Relaxed crystal structures

ScNb(BO3)2 (R-3), relaxed in r2SCAN:
{"group": "R-3", "cell": {"a": 4.788, "c": 15.477}, "sites": [["Nb", "3a", 0, 0, 0], ["Sc", "3b", 0, 0, 0.5], ["B", "6c", 0, 0, 0.2489], ["O", "18f", 0.0031, 0.2894, 0.2487]]}
